Relaxed structures from a DFT study of an adlayer of MoCp on Si-terminated Mo3Si(110)

They can include metastable forms and reference structures, such as a clean host or a free molecule. Learned potentials proposed many of the starting structures, and made any amorphous part.

A slab (C5H5Mo73Si36), relaxed in rev-vdW-DF2 with the first 48 atoms held:
119
Lattice="14.6733 0 0 -4.8911 13.8341 0 0 0 27.5" pbc="T T F"
Si 7.337 0 6
Si 3.261 1.153 6
Si -0.815 2.306 6
Si 9.782 3.459 6
Si 5.706 4.611 6
Si 1.63 5.764 6
Si -2.446 6.917 6
Si 8.152 8.07 6
Si 4.076 9.223 6
Si 0 10.376 6
Si -4.076 11.528 6
Si 6.522 12.681 6
Mo 0.815 0.288 6.865
Mo 9.782 0.865 6.865
Mo 7.337 2.594 6.865
Mo 1.63 3.17 6.865
Mo -0.815 4.9 6.865
Mo 8.152 5.476 6.865
Mo 5.706 7.205 6.865
Mo 0 7.782 6.865
Mo -2.446 9.511 6.865
Mo 6.521 10.087 6.865
Mo 4.076 11.817 6.865
Mo -1.63 12.393 6.865
Mo 5.299 0.576 7.729
Mo 12.635 0.576 7.729
Mo 4.484 2.882 7.729
Mo 11.82 2.882 7.729
Mo 3.668 5.188 7.729
Mo 11.005 5.188 7.729
Mo 2.853 7.493 7.729
Mo 10.19 7.493 7.729
Mo 2.038 9.799 7.729
Mo 9.375 9.799 7.729
Mo 1.223 12.105 7.729
Mo 8.559 12.105 7.729
Mo 8.152 0.288 8.594
Mo 2.446 0.865 8.594
Mo 0 2.594 8.594
Mo 8.967 3.17 8.594
Mo 6.522 4.9 8.594
Mo 0.815 5.476 8.594
Mo -1.63 7.205 8.594
Mo 7.337 7.782 8.594
Mo 4.891 9.511 8.594
Mo -0.815 10.087 8.594
Mo -3.261 11.817 8.594
Mo 5.706 12.393 8.594
Si -0.001 0.015 9.437
Si 10.579 1.143 9.44
Si 6.536 2.311 9.436
Si 2.426 3.453 9.435
Si -1.619 4.614 9.439
Si 8.947 5.76 9.439
Si 4.898 6.913 9.424
Si 0.809 8.066 9.445
Si -3.251 9.21 9.439
Si 7.309 10.367 9.437
Si 3.266 11.535 9.423
Si -0.829 12.678 9.436
Mo 4.169 1.476 10.317
Mo 12.938 1.978 10.315
Mo 10.688 3.78 10.325
Mo 4.788 4.286 10.322
Mo 2.538 6.078 10.319
Mo 11.308 6.593 10.313
Mo 0.905 10.704 10.315
Mo 9.744 11.225 10.258
Mo 1.53 13.51 10.321
Mo 9.028 8.41 10.368
Mo 3.173 8.902 10.354
Mo 7.418 12.968 10.369
Mo 6.079 8.611 11.114
Mo 5.249 10.955 11.119
Mo 1.219 1.73 11.161
Mo 8.557 1.735 11.17
Mo 0.399 4.031 11.166
Mo 7.746 4.029 11.169
Mo -0.413 6.339 11.164
Mo 6.909 6.324 11.153
Mo -1.221 8.644 11.162
Mo -2.028 10.955 11.155
Mo -2.846 13.263 11.154
Mo 4.459 13.256 11.152
Mo 8.102 10.646 12.031
Mo 11.336 1.365 12.111
Mo 5.776 2.042 12.106
Mo 3.181 3.716 12.114
Mo 12.29 4.346 12.118
Mo 9.677 6.063 12.11
Mo 4.142 6.644 12.097
Mo 1.575 8.337 12.114
Mo 10.67 8.979 12.088
Mo 2.507 11.272 12.094
Mo -0.081 12.946 12.115
Mo 9.049 13.557 12.089
Si 3.333 1.181 12.686
Si 13.767 2.265 12.685
Si 9.867 3.489 12.695
Si 5.621 4.578 12.694
Si 1.702 5.79 12.69
Si 12.135 6.893 12.685
Si 0.076 10.401 12.688
Si 10.526 11.502 12.689
Si 2.361 13.807 12.695
Si 8.098 8.145 12.771
Si 4.054 9.215 12.76
Si 6.528 12.587 12.77
Mo 6.282 9.988 13.702
H 5.179 7.947 15.741
C 5.688 8.908 15.72
C 7.099 9.111 15.717
C 5.058 10.193 15.718
H 3.988 10.38 15.746
C 7.349 10.516 15.695
H 8.324 10.995 15.699
C 6.081 11.184 15.703
H 5.925 12.259 15.735
H 7.854 8.33 15.757

A slab (C5H5Mo73Si36), relaxed in rev-vdW-DF2 with the first 48 atoms held:
119
Lattice="14.6733 0 0 -4.8911 13.8341 0 0 0 27.5" pbc="T T F"
Si 7.337 0 6
Si 3.261 1.153 6
Si -0.815 2.306 6
Si 9.782 3.459 6
Si 5.706 4.611 6
Si 1.63 5.764 6
Si -2.446 6.917 6
Si 8.152 8.07 6
Si 4.076 9.223 6
Si 0 10.376 6
Si -4.076 11.528 6
Si 6.522 12.681 6
Mo 0.815 0.288 6.865
Mo 9.782 0.865 6.865
Mo 7.337 2.594 6.865
Mo 1.63 3.17 6.865
Mo -0.815 4.9 6.865
Mo 8.152 5.476 6.865
Mo 5.706 7.205 6.865
Mo 0 7.782 6.865
Mo -2.446 9.511 6.865
Mo 6.521 10.087 6.865
Mo 4.076 11.817 6.865
Mo -1.63 12.393 6.865
Mo 5.299 0.576 7.729
Mo 12.635 0.576 7.729
Mo 4.484 2.882 7.729
Mo 11.82 2.882 7.729
Mo 3.668 5.188 7.729
Mo 11.005 5.188 7.729
Mo 2.853 7.493 7.729
Mo 10.19 7.493 7.729
Mo 2.038 9.799 7.729
Mo 9.375 9.799 7.729
Mo 1.223 12.105 7.729
Mo 8.559 12.105 7.729
Mo 8.152 0.288 8.594
Mo 2.446 0.865 8.594
Mo 0 2.594 8.594
Mo 8.967 3.17 8.594
Mo 6.522 4.9 8.594
Mo 0.815 5.476 8.594
Mo -1.63 7.205 8.594
Mo 7.337 7.782 8.594
Mo 4.891 9.511 8.594
Mo -0.815 10.087 8.594
Mo -3.261 11.817 8.594
Mo 5.706 12.393 8.594
Si 0.005 0.007 9.423
Si 10.583 1.149 9.436
Si 6.52 2.32 9.437
Si 2.427 3.449 9.44
Si -1.615 4.616 9.436
Si 8.947 5.759 9.435
Si 4.903 6.92 9.439
Si 0.795 8.066 9.439
Si -3.254 9.219 9.424
Si 7.33 10.372 9.445
Si 3.27 11.516 9.439
Si -0.842 12.673 9.437
Mo 12.942 1.982 10.321
Mo 10.691 3.782 10.317
Mo 4.786 4.284 10.315
Mo 2.536 6.086 10.325
Mo 11.309 6.592 10.322
Mo 9.06 8.383 10.319
Mo 3.156 8.898 10.313
Mo 7.427 13.01 10.315
Mo 1.592 13.531 10.258
Mo 4.157 1.439 10.369
Mo 0.876 10.716 10.368
Mo 9.694 11.208 10.354
Mo -2.073 10.917 11.114
Mo -2.903 13.261 11.118
Mo 1.198 1.728 11.152
Mo 8.566 1.734 11.154
Mo 0.405 4.041 11.17
Mo 7.74 4.035 11.161
Mo -0.406 6.335 11.169
Mo 6.921 6.337 11.166
Mo -1.243 8.63 11.153
Mo 6.108 8.644 11.164
Mo 5.3 10.95 11.163
Mo 4.493 13.261 11.155
Mo -0.05 12.951 12.032
Mo 11.332 1.417 12.115
Mo 5.788 2.029 12.089
Mo 3.184 3.671 12.111
Mo 12.297 4.348 12.106
Mo 9.702 6.022 12.114
Mo 4.138 6.651 12.118
Mo 1.525 8.369 12.11
Mo 10.663 8.95 12.097
Mo 8.097 10.643 12.114
Mo 2.518 11.284 12.087
Mo 9.028 13.577 12.093
Si 13.773 2.279 12.695
Si 9.855 3.487 12.687
Si 5.615 4.571 12.685
Si 1.715 5.795 12.695
Si 12.143 6.883 12.694
Si 8.224 8.096 12.69
Si 3.983 9.198 12.685
Si 6.597 12.707 12.688
Si 2.374 13.808 12.689
Si 3.268 1.059 12.771
Si -0.054 10.451 12.771
Si 10.575 11.521 12.76
Mo -1.872 12.295 13.702
H 2.69 0.734 15.738
H -3.006 10.267 15.738
C -2.484 11.221 15.718
C -1.071 11.404 15.717
C -3.096 12.514 15.716
H -4.164 12.716 15.742
C -0.802 12.806 15.698
H 0.18 13.271 15.703
C -2.06 13.491 15.704
H -0.327 10.613 15.757

A slab (C5H5Mo73Si36), relaxed in rev-vdW-DF2 with the first 48 atoms held:
119
Lattice="14.6733 0 0 -4.8911 13.8341 0 0 0 27.5" pbc="T T F"
Si 7.337 0 6
Si 3.261 1.153 6
Si -0.815 2.306 6
Si 9.782 3.459 6
Si 5.706 4.611 6
Si 1.63 5.764 6
Si -2.446 6.917 6
Si 8.152 8.07 6
Si 4.076 9.223 6
Si 0 10.376 6
Si -4.076 11.528 6
Si 6.522 12.681 6
Mo 0.815 0.288 6.865
Mo 9.782 0.865 6.865
Mo 7.337 2.594 6.865
Mo 1.63 3.17 6.865
Mo -0.815 4.9 6.865
Mo 8.152 5.476 6.865
Mo 5.706 7.205 6.865
Mo 0 7.782 6.865
Mo -2.446 9.511 6.865
Mo 6.521 10.087 6.865
Mo 4.076 11.817 6.865
Mo -1.63 12.393 6.865
Mo 5.299 0.576 7.729
Mo 12.635 0.576 7.729
Mo 4.484 2.882 7.729
Mo 11.82 2.882 7.729
Mo 3.668 5.188 7.729
Mo 11.005 5.188 7.729
Mo 2.853 7.493 7.729
Mo 10.19 7.493 7.729
Mo 2.038 9.799 7.729
Mo 9.375 9.799 7.729
Mo 1.223 12.105 7.729
Mo 8.559 12.105 7.729
Mo 8.152 0.288 8.594
Mo 2.446 0.865 8.594
Mo 0 2.594 8.594
Mo 8.967 3.17 8.594
Mo 6.522 4.9 8.594
Mo 0.815 5.476 8.594
Mo -1.63 7.205 8.594
Mo 7.337 7.782 8.594
Mo 4.891 9.511 8.594
Mo -0.815 10.087 8.594
Mo -3.261 11.817 8.594
Mo 5.706 12.393 8.594
Si -0.001 0.015 9.437
Si 10.579 1.143 9.44
Si 6.537 2.311 9.436
Si 2.426 3.453 9.435
Si -1.619 4.614 9.439
Si 8.947 5.76 9.439
Si 4.898 6.913 9.424
Si 0.809 8.066 9.445
Si -3.251 9.21 9.439
Si 7.31 10.367 9.438
Si 3.266 11.535 9.423
Si -0.829 12.678 9.436
Mo 4.169 1.476 10.317
Mo 12.938 1.978 10.314
Mo 10.688 3.78 10.325
Mo 4.788 4.286 10.322
Mo 2.538 6.077 10.319
Mo 11.308 6.593 10.314
Mo 0.906 10.704 10.316
Mo 9.744 11.225 10.258
Mo 1.53 13.51 10.321
Mo 9.028 8.41 10.368
Mo 3.173 8.902 10.354
Mo 7.418 12.967 10.369
Mo 6.079 8.611 11.114
Mo 5.249 10.955 11.118
Mo 1.219 1.729 11.161
Mo 8.557 1.735 11.17
Mo 0.399 4.031 11.166
Mo 7.746 4.029 11.169
Mo -0.413 6.338 11.164
Mo 6.909 6.325 11.153
Mo -1.221 8.644 11.162
Mo -2.028 10.955 11.155
Mo -2.846 13.263 11.154
Mo 4.459 13.256 11.152
Mo 8.103 10.645 12.032
Mo 11.336 1.365 12.111
Mo 5.776 2.042 12.106
Mo 3.181 3.716 12.114
Mo 12.29 4.345 12.118
Mo 9.677 6.063 12.11
Mo 4.142 6.644 12.096
Mo 1.575 8.337 12.115
Mo 10.67 8.978 12.088
Mo 2.507 11.271 12.094
Mo -0.08 12.946 12.115
Mo 9.049 13.557 12.089
Si 3.333 1.181 12.687
Si 13.767 2.265 12.685
Si 9.867 3.489 12.695
Si 5.621 4.578 12.694
Si 1.702 5.79 12.69
Si 12.135 6.892 12.685
Si 0.076 10.401 12.688
Si 10.526 11.502 12.689
Si 2.361 13.808 12.695
Si 8.098 8.145 12.771
Si 4.053 9.214 12.76
Si 6.529 12.587 12.771
Mo 6.279 9.993 13.702
H 5.035 8.031 15.741
C 5.61 8.953 15.719
C 7.031 9.054 15.713
C 5.074 10.28 15.718
C 7.381 10.44 15.695
H 4.019 10.542 15.744
H 8.388 10.847 15.699
C 6.165 11.195 15.707
H 6.086 12.278 15.743
H 7.728 8.221 15.752

A slab (C10H10Mo74Si36), relaxed in rev-vdW-DF2 with the first 48 atoms held:
130
Lattice="14.6733 0 0 -4.8911 13.8341 0 0 0 27.5" pbc="T T F"
Si 7.337 0 6
Si 3.261 1.153 6
Si -0.815 2.306 6
Si 9.782 3.459 6
Si 5.706 4.611 6
Si 1.63 5.764 6
Si -2.446 6.917 6
Si 8.152 8.07 6
Si 4.076 9.223 6
Si 0 10.376 6
Si -4.076 11.528 6
Si 6.522 12.681 6
Mo 0.815 0.288 6.865
Mo 9.782 0.865 6.865
Mo 7.337 2.594 6.865
Mo 1.63 3.17 6.865
Mo -0.815 4.9 6.865
Mo 8.152 5.476 6.865
Mo 5.706 7.205 6.865
Mo 0 7.782 6.865
Mo -2.446 9.511 6.865
Mo 6.521 10.087 6.865
Mo 4.076 11.817 6.865
Mo -1.63 12.393 6.865
Mo 5.299 0.576 7.729
Mo 12.635 0.576 7.729
Mo 4.484 2.882 7.729
Mo 11.82 2.882 7.729
Mo 3.668 5.188 7.729
Mo 11.005 5.188 7.729
Mo 2.853 7.493 7.729
Mo 10.19 7.493 7.729
Mo 2.038 9.799 7.729
Mo 9.375 9.799 7.729
Mo 1.223 12.105 7.729
Mo 8.559 12.105 7.729
Mo 8.152 0.288 8.594
Mo 2.446 0.865 8.594
Mo 0 2.594 8.594
Mo 8.967 3.17 8.594
Mo 6.522 4.9 8.594
Mo 0.815 5.476 8.594
Mo -1.63 7.205 8.594
Mo 7.337 7.782 8.594
Mo 4.891 9.511 8.594
Mo -0.815 10.087 8.594
Mo -3.261 11.817 8.594
Mo 5.706 12.393 8.594
Si 0.018 0.005 9.434
Si 10.579 1.147 9.434
Si 6.536 2.313 9.442
Si 2.442 3.446 9.439
Si -1.624 4.607 9.426
Si 8.97 5.758 9.433
Si 4.914 6.911 9.445
Si 0.793 8.076 9.445
Si -3.264 9.229 9.433
Si 7.331 10.38 9.426
Si 3.264 11.54 9.439
Si -0.829 12.674 9.442
Mo 4.175 1.478 10.321
Mo 12.944 1.98 10.32
Mo 10.694 3.773 10.319
Mo 2.459 6.084 10.295
Mo 3.248 8.902 10.295
Mo 9.685 11.213 10.32
Mo 7.436 13.007 10.321
Mo 1.532 13.509 10.321
Mo 4.803 4.321 10.364
Mo 11.331 6.594 10.351
Mo 9.05 8.393 10.351
Mo 0.904 10.666 10.364
Mo 0.384 4.016 11.148
Mo -0.445 6.31 11.118
Mo 6.978 6.334 11.123
Mo -1.271 8.654 11.123
Mo 6.151 8.678 11.117
Mo 5.322 10.971 11.148
Mo 1.226 1.723 11.167
Mo 8.557 1.72 11.173
Mo 7.764 4.032 11.154
Mo -2.058 10.955 11.154
Mo -2.851 13.268 11.173
Mo 4.48 13.264 11.167
Mo 4.096 6.654 12.047
Mo 1.611 8.333 12.048
Mo 11.336 1.412 12.111
Mo 5.774 2.085 12.12
Mo 3.146 3.764 12.089
Mo 12.301 4.332 12.099
Mo 9.743 6.029 12.102
Mo 10.639 8.957 12.104
Mo 8.079 10.654 12.101
Mo 2.562 11.224 12.087
Mo -0.067 12.902 12.12
Mo 9.043 13.575 12.111
Si 3.356 1.193 12.692
Si 13.779 2.272 12.694
Si 9.862 3.484 12.696
Si 10.517 11.502 12.697
Si 6.601 12.715 12.694
Si 2.351 13.793 12.692
Si 5.683 4.699 12.766
Si 1.584 5.828 12.754
Si 12.21 6.902 12.762
Si 8.171 8.083 12.761
Si 4.122 9.159 12.755
Si 0.025 10.291 12.766
Mo 5.954 7.248 13.695
Mo -0.254 7.757 13.695
H 6.137 4.93 15.702
C 6.076 6.015 15.681
H -1.944 6.161 15.749
H 3.861 6.393 15.707
H 8.231 6.631 15.689
C 0.235 6.681 15.714
C 4.873 6.79 15.697
C -1.168 6.921 15.717
C 7.181 6.913 15.691
C 0.903 7.95 15.7
H 1.978 8.111 15.712
C 5.246 8.17 15.732
C 6.668 8.248 15.724
C -1.375 8.336 15.694
H -2.336 8.843 15.686
C -0.095 8.968 15.698
H 0.086 10.039 15.725
H 0.711 5.704 15.75
H 4.569 9.019 15.78
H 7.259 9.16 15.752

A slab (C10H10Mo74Si36), relaxed in rev-vdW-DF2 with the first 48 atoms held:
130
Lattice="14.6733 0 0 -4.8911 13.8341 0 0 0 27.5" pbc="T T F"
Si 7.337 0 6
Si 3.261 1.153 6
Si -0.815 2.306 6
Si 9.782 3.459 6
Si 5.706 4.611 6
Si 1.63 5.764 6
Si -2.446 6.917 6
Si 8.152 8.07 6
Si 4.076 9.223 6
Si 0 10.376 6
Si -4.076 11.528 6
Si 6.522 12.681 6
Mo 0.815 0.288 6.865
Mo 9.782 0.865 6.865
Mo 7.337 2.594 6.865
Mo 1.63 3.17 6.865
Mo -0.815 4.9 6.865
Mo 8.152 5.476 6.865
Mo 5.706 7.205 6.865
Mo 0 7.782 6.865
Mo -2.446 9.511 6.865
Mo 6.521 10.087 6.865
Mo 4.076 11.817 6.865
Mo -1.63 12.393 6.865
Mo 5.299 0.576 7.729
Mo 12.635 0.576 7.729
Mo 4.484 2.882 7.729
Mo 11.82 2.882 7.729
Mo 3.668 5.188 7.729
Mo 11.005 5.188 7.729
Mo 2.853 7.493 7.729
Mo 10.19 7.493 7.729
Mo 2.038 9.799 7.729
Mo 9.375 9.799 7.729
Mo 1.223 12.105 7.729
Mo 8.559 12.105 7.729
Mo 8.152 0.288 8.594
Mo 2.446 0.865 8.594
Mo 0 2.594 8.594
Mo 8.967 3.17 8.594
Mo 6.522 4.9 8.594
Mo 0.815 5.476 8.594
Mo -1.63 7.205 8.594
Mo 7.337 7.782 8.594
Mo 4.891 9.511 8.594
Mo -0.815 10.087 8.594
Mo -3.261 11.817 8.594
Mo 5.706 12.393 8.594
Si 0.018 0.005 9.434
Si 10.579 1.148 9.434
Si 6.536 2.313 9.443
Si 2.443 3.446 9.439
Si -1.624 4.607 9.425
Si 8.97 5.758 9.433
Si 4.913 6.911 9.445
Si 0.793 8.076 9.445
Si -3.263 9.229 9.433
Si 7.331 10.38 9.425
Si 3.264 11.541 9.439
Si -0.829 12.674 9.443
Mo 4.175 1.478 10.322
Mo 12.944 1.98 10.321
Mo 10.694 3.773 10.32
Mo 2.458 6.084 10.295
Mo 3.248 8.903 10.295
Mo 9.685 11.214 10.32
Mo 7.436 13.007 10.321
Mo 1.531 13.509 10.322
Mo 4.803 4.321 10.364
Mo 11.331 6.593 10.351
Mo 9.049 8.394 10.351
Mo 0.903 10.666 10.364
Mo 0.384 4.015 11.147
Mo -0.445 6.308 11.116
Mo 6.978 6.335 11.124
Mo -1.271 8.652 11.124
Mo 6.151 8.679 11.116
Mo 5.323 10.972 11.147
Mo 1.226 1.722 11.167
Mo 8.556 1.72 11.173
Mo 7.763 4.033 11.155
Mo -2.057 10.954 11.155
Mo -2.85 13.267 11.173
Mo 4.48 13.265 11.167
Mo 4.095 6.655 12.047
Mo 1.612 8.332 12.047
Mo 11.336 1.412 12.111
Mo 5.774 2.085 12.12
Mo 3.147 3.764 12.089
Mo 12.302 4.333 12.101
Mo 9.743 6.029 12.102
Mo 10.637 8.958 12.102
Mo 8.078 10.654 12.101
Mo 2.56 11.223 12.089
Mo -0.067 12.902 12.12
Mo 9.043 13.575 12.111
Si 3.356 1.193 12.692
Si 13.78 2.271 12.694
Si 9.863 3.485 12.697
Si 10.517 11.502 12.697
Si 6.6 12.716 12.694
Si 2.351 13.794 12.692
Si 5.682 4.701 12.766
Si 1.584 5.827 12.754
Si 12.208 6.904 12.761
Si 8.172 8.083 12.761
Si 4.123 9.16 12.754
Si 0.025 10.286 12.767
Mo 5.952 7.257 13.694
Mo -0.245 7.73 13.694
H 6.145 4.949 15.711
H -1.527 5.797 15.746
C 6.077 6.033 15.686
H 3.859 6.401 15.706
C -0.945 6.715 15.721
H 8.228 6.664 15.696
C 0.476 6.805 15.726
C 4.869 6.801 15.697
C 7.176 6.938 15.694
C -1.469 8.046 15.695
C 0.838 8.188 15.696
C 5.234 8.183 15.727
H -2.521 8.319 15.697
C 6.654 8.271 15.72
H 1.848 8.589 15.704
C -0.371 8.953 15.686
H 7.238 9.187 15.746
H -0.441 10.038 15.711
H 1.161 5.962 15.77
H 4.55 9.027 15.771

A slab (C10H10Mo74Si36), relaxed in rev-vdW-DF2 with the first 48 atoms held:
130
Lattice="14.6733 0 0 -4.8911 13.8341 0 0 0 27.5" pbc="T T F"
Si 7.337 0 6
Si 3.261 1.153 6
Si -0.815 2.306 6
Si 9.782 3.459 6
Si 5.706 4.611 6
Si 1.63 5.764 6
Si -2.446 6.917 6
Si 8.152 8.07 6
Si 4.076 9.223 6
Si 0 10.376 6
Si -4.076 11.528 6
Si 6.522 12.681 6
Mo 0.815 0.288 6.865
Mo 9.782 0.865 6.865
Mo 7.337 2.594 6.865
Mo 1.63 3.17 6.865
Mo -0.815 4.9 6.865
Mo 8.152 5.476 6.865
Mo 5.706 7.205 6.865
Mo 0 7.782 6.865
Mo -2.446 9.511 6.865
Mo 6.521 10.087 6.865
Mo 4.076 11.817 6.865
Mo -1.63 12.393 6.865
Mo 5.299 0.576 7.729
Mo 12.635 0.576 7.729
Mo 4.484 2.882 7.729
Mo 11.82 2.882 7.729
Mo 3.668 5.188 7.729
Mo 11.005 5.188 7.729
Mo 2.853 7.493 7.729
Mo 10.19 7.493 7.729
Mo 2.038 9.799 7.729
Mo 9.375 9.799 7.729
Mo 1.223 12.105 7.729
Mo 8.559 12.105 7.729
Mo 8.152 0.288 8.594
Mo 2.446 0.865 8.594
Mo 0 2.594 8.594
Mo 8.967 3.17 8.594
Mo 6.522 4.9 8.594
Mo 0.815 5.476 8.594
Mo -1.63 7.205 8.594
Mo 7.337 7.782 8.594
Mo 4.891 9.511 8.594
Mo -0.815 10.087 8.594
Mo -3.261 11.817 8.594
Mo 5.706 12.393 8.594
Si 0.018 0.005 9.434
Si 10.579 1.148 9.434
Si 6.536 2.313 9.442
Si 2.443 3.446 9.439
Si -1.624 4.607 9.426
Si 8.97 5.758 9.433
Si 4.913 6.911 9.445
Si 0.793 8.076 9.445
Si -3.264 9.229 9.432
Si 7.33 10.38 9.425
Si 3.264 11.541 9.439
Si -0.829 12.674 9.442
Mo 4.175 1.478 10.321
Mo 12.944 1.98 10.321
Mo 10.694 3.774 10.32
Mo 2.458 6.084 10.295
Mo 3.247 8.903 10.295
Mo 9.686 11.214 10.32
Mo 7.436 13.007 10.321
Mo 1.531 13.509 10.321
Mo 4.803 4.321 10.364
Mo 11.33 6.594 10.351
Mo 9.049 8.394 10.351
Mo 0.904 10.666 10.364
Mo 0.384 4.016 11.148
Mo -0.445 6.309 11.118
Mo 6.978 6.334 11.123
Mo -1.272 8.653 11.123
Mo 6.152 8.678 11.118
Mo 5.323 10.971 11.148
Mo 1.226 1.723 11.167
Mo 8.557 1.72 11.173
Mo 7.764 4.032 11.154
Mo -2.058 10.955 11.154
Mo -2.85 13.267 11.173
Mo 4.48 13.264 11.167
Mo 4.095 6.654 12.047
Mo 1.611 8.334 12.047
Mo 11.336 1.412 12.111
Mo 5.773 2.085 12.12
Mo 3.145 3.764 12.088
Mo 12.301 4.333 12.101
Mo 9.741 6.03 12.104
Mo 10.637 8.958 12.102
Mo 8.079 10.655 12.1
Mo 2.56 11.224 12.089
Mo -0.067 12.902 12.12
Mo 9.044 13.575 12.111
Si 3.356 1.194 12.692
Si 13.779 2.272 12.694
Si 9.862 3.485 12.697
Si 10.517 11.503 12.697
Si 6.6 12.715 12.694
Si 2.35 13.794 12.692
Si 5.681 4.698 12.767
Si 1.584 5.829 12.755
Si 12.208 6.904 12.761
Si 8.17 8.085 12.762
Si 4.123 9.159 12.754
Si 0.023 10.288 12.765
Mo 5.958 7.239 13.694
Mo -0.249 7.741 13.695
H 5.804 4.934 15.722
C 5.897 6.017 15.694
H 8.119 6.324 15.693
C -0.965 6.749 15.727
H 3.759 6.703 15.706
C 0.457 6.822 15.734
C 7.119 6.75 15.696
C 4.817 6.951 15.696
C -1.473 8.087 15.69
C 6.798 8.145 15.719
C 0.836 8.201 15.695
C 5.38 8.268 15.717
H -2.522 8.373 15.687
H 1.849 8.593 15.704
C -0.365 8.98 15.678
H -0.422 10.066 15.697
H -1.56 5.84 15.758
H 1.131 5.971 15.784
H 7.51 8.965 15.75
H 4.827 9.204 15.756

A slab (C10H10Mo74Si36), relaxed in rev-vdW-DF2 with the first 48 atoms held:
130
Lattice="14.6733 0 0 -4.8911 13.8341 0 0 0 27.5" pbc="T T F"
Si 7.337 0 6
Si 3.261 1.153 6
Si -0.815 2.306 6
Si 9.782 3.459 6
Si 5.706 4.611 6
Si 1.63 5.764 6
Si -2.446 6.917 6
Si 8.152 8.07 6
Si 4.076 9.223 6
Si 0 10.376 6
Si -4.076 11.528 6
Si 6.522 12.681 6
Mo 0.815 0.288 6.865
Mo 9.782 0.865 6.865
Mo 7.337 2.594 6.865
Mo 1.63 3.17 6.865
Mo -0.815 4.9 6.865
Mo 8.152 5.476 6.865
Mo 5.706 7.205 6.865
Mo 0 7.782 6.865
Mo -2.446 9.511 6.865
Mo 6.521 10.087 6.865
Mo 4.076 11.817 6.865
Mo -1.63 12.393 6.865
Mo 5.299 0.576 7.729
Mo 12.635 0.576 7.729
Mo 4.484 2.882 7.729
Mo 11.82 2.882 7.729
Mo 3.668 5.188 7.729
Mo 11.005 5.188 7.729
Mo 2.853 7.493 7.729
Mo 10.19 7.493 7.729
Mo 2.038 9.799 7.729
Mo 9.375 9.799 7.729
Mo 1.223 12.105 7.729
Mo 8.559 12.105 7.729
Mo 8.152 0.288 8.594
Mo 2.446 0.865 8.594
Mo 0 2.594 8.594
Mo 8.967 3.17 8.594
Mo 6.522 4.9 8.594
Mo 0.815 5.476 8.594
Mo -1.63 7.205 8.594
Mo 7.337 7.782 8.594
Mo 4.891 9.511 8.594
Mo -0.815 10.087 8.594
Mo -3.261 11.817 8.594
Mo 5.706 12.393 8.594
Si 0.004 0.003 9.444
Si 10.585 1.155 9.426
Si 6.538 2.307 9.442
Si 2.429 3.458 9.442
Si -1.618 4.609 9.426
Si 8.963 5.761 9.444
Si 4.902 6.91 9.443
Si 0.802 8.053 9.443
Si -3.255 9.228 9.423
Si 7.331 10.37 9.423
Si 3.274 11.545 9.443
Si -0.826 12.688 9.443
Mo 4.174 1.476 10.321
Mo 12.944 1.989 10.322
Mo 10.696 3.775 10.322
Mo 4.793 4.288 10.321
Mo 9.062 8.398 10.319
Mo 3.232 8.95 10.296
Mo 0.844 10.648 10.296
Mo 9.688 11.2 10.318
Mo 2.517 6.108 10.364
Mo 11.33 6.598 10.354
Mo 7.419 13 10.354
Mo 1.56 13.491 10.364
Mo -0.435 6.308 11.122
Mo -1.271 8.646 11.119
Mo 6.147 8.649 11.15
Mo -2.071 10.95 11.15
Mo 5.348 10.953 11.119
Mo 4.511 13.291 11.121
Mo 1.227 1.725 11.17
Mo 8.57 1.741 11.157
Mo 0.396 4.024 11.157
Mo 7.74 4.039 11.17
Mo 6.934 6.333 11.169
Mo -2.859 13.266 11.169
Mo 1.6 8.365 12.048
Mo 2.476 11.233 12.047
Mo 11.337 1.417 12.097
Mo 5.8 2.006 12.119
Mo 3.167 3.758 12.119
Mo 12.303 4.346 12.096
Mo 9.735 6.034 12.112
Mo 4.157 6.715 12.09
Mo 10.667 8.965 12.098
Mo 8.083 10.632 12.097
Mo -0.081 12.883 12.089
Mo 9.015 13.564 12.112
Si 3.357 1.18 12.692
Si 13.777 2.273 12.697
Si 9.863 3.49 12.697
Si 5.61 4.584 12.692
Si 8.236 8.094 12.696
Si 10.514 11.504 12.696
Si 1.597 5.85 12.768
Si 12.212 6.915 12.76
Si 4.073 9.301 12.755
Si 0.004 10.299 12.755
Si 6.538 12.682 12.76
Si 2.477 13.748 12.769
Mo -0.217 7.676 13.696
Mo 4.29 11.935 13.696
H 10.313 0.153 15.706
H -1.632 5.797 15.706
H 1.067 5.751 15.718
C 0.445 6.642 15.691
C -0.979 6.666 15.7
C -1.4 8.034 15.721
C 0.913 7.995 15.699
H 1.954 8.309 15.708
H -2.428 8.386 15.745
C -0.233 8.85 15.726
H 4.636 9.684 15.746
C 4.487 10.761 15.712
H 2.244 10.977 15.71
C 3.226 11.441 15.7
H 6.588 11.542 15.741
C 5.519 11.74 15.716
C 3.49 12.845 15.704
C 4.903 13.031 15.702
H 2.743 13.635 15.737
H -0.224 9.937 15.769
